Relaxed structures from a DFT study of one Xe atom in amorphous SiOCN with 11% H (modelled as Si40O40N18C10H14)

They can include metastable forms, forms that only their symmetry keeps from distorting, and reference structures, such as a clean host or a free molecule. Many lattices were held, and may come from another functional. Learned potentials proposed many of the starting structures, and made any amorphous part.

A cell of the film with one added Xe (10 C, 14 H, 18 N, 40 O, 40 Si and 1 Xe atoms), relaxed in r2SCAN+rVV10:
123
Lattice="11.5815 -0.0167 -0.0418 -0.0167 11.3919 0.1708 -0.0417 0.1703 11.4235" pbc="T T T"
Si 0.799 3.092 0.341
Si 3.901 7.577 0.313
Si 6.074 5.61 0.471
O 5.456 7.098 0.492
Si 4.004 10.448 0.693
N 6.76 2.42 0.779
O 5.378 11.362 0.798
Si 5.27 1.574 0.994
Si 11.043 5.58 1.044
N 1.982 2.103 1.092
O 0.919 6.277 1.06
N 11.369 3.894 1.393
Xe 11.423 9.859 1.576
N 2.991 4.663 1.745
N 3.078 7.476 1.82
O 8.833 3.634 1.991
N 6.422 5.072 2.047
Si 7.23 3.535 2.07
Si 2.087 6.101 2.222
Si 2.86 2.973 2.344
H 9.268 6.443 2.347
N 10.287 6.399 2.335
N 3.69 10.14 2.342
H 6.182 8.212 2.454
H 11.111 1.099 2.606
Si 10.295 3.276 2.612
C 4.401 1.792 2.769
Si 3.797 8.499 2.955
N 10.531 1.687 3.21
C 5.513 7.84 3.244
Si 3.642 0.088 3.292
O 6.918 2.97 3.546
Si 5.995 6.005 3.457
O 1.947 3.174 3.681
Si 10.937 5.836 3.828
O 2.154 0.386 3.94
O 10.451 4.273 3.877
C 1.289 5.965 3.956
O 4.888 5.007 4.177
H 5.918 8.297 4.158
Si 5.727 2.173 4.298
N 2.847 8.472 4.347
H 7.902 7.183 4.389
O 6.423 0.742 4.631
H 8.105 5.436 4.631
C 7.38 6.255 4.642
Si 10.235 0.921 4.726
Si 1.712 4.312 4.839
O 4.319 10.745 4.785
O 8.936 11.316 4.919
O 10.199 6.484 5.103
Si 1.784 7.383 5.097
O -0.014 0.162 5.298
Si 1.587 0.132 5.455
Si 3.489 9.549 5.495
H 11.049 3.597 5.623
O 0.454 8.153 5.641
Si 4.628 4.544 5.729
Si 7.494 11.359 5.719
O 3.048 4.301 5.766
O 9.811 1.947 5.907
N 5.454 2.966 5.889
H 6.193 9.457 6.049
N 7.18 9.706 5.953
C 0.44 3.845 6.065
O 2.166 10.124 6.217
Si 10.73 7.466 6.293
Si 6.794 6.242 6.399
O 4.563 8.728 6.376
H 0.86 2.906 6.461
O 2.588 6.985 6.48
O 2.199 1.111 6.614
O 9.616 8.59 6.618
N 5.087 5.983 6.653
O 7.384 4.813 6.863
Si 4.067 7.312 7.104
Si 8.1 8.859 7.12
C 7.482 0.851 7.25
O 7.303 7.457 7.348
Si 9.216 1.704 7.401
Si 5.948 2.085 7.426
Si 0.294 4.789 7.626
O 4.563 1.323 7.848
C 11.075 6.425 7.76
O 8.97 3.177 7.932
Si 3 0.852 8.045
O 1.836 4.933 8.13
H 10.098 6.269 8.229
Si 7.78 4.183 8.27
O 10.487 1.185 8.386
H 0.11 6.985 8.532
O 8.204 9.729 8.505
O 11.359 3.657 8.699
N 4.078 7.968 8.682
O 3.194 10.688 8.726
O 3.898 3.852 8.849
Si 7.228 11.006 8.889
C 6.51 3.097 9.081
Si 2.3 3.754 9.121
O 8.52 5.395 9.05
O 5.74 10.315 9.092
C 1.942 1.887 9.227
Si 0.028 2.126 9.222
Si 4.278 9.581 9.313
H 3.675 7.328 9.369
Si 4.988 3.515 10.001
H 8.981 0.425 10.193
C 7.886 0.526 10.268
Si 7.514 2.354 10.594
Si 8.787 5.082 10.604
O 8.752 3.447 10.741
N 1.88 4.215 10.735
O 11.395 2.245 10.803
O 3.039 6.624 10.896
Si 2.691 1.655 11.011
N 4.302 2.263 11.022
N 4.026 9.293 11.04
N 4.884 4.835 11.064
O 10.15 5.792 11.09
O 7.511 5.785 11.267
H 7.582 11.36 11.339
Si 3.183 5.076 11.462
O 2.75 11.469 11.475
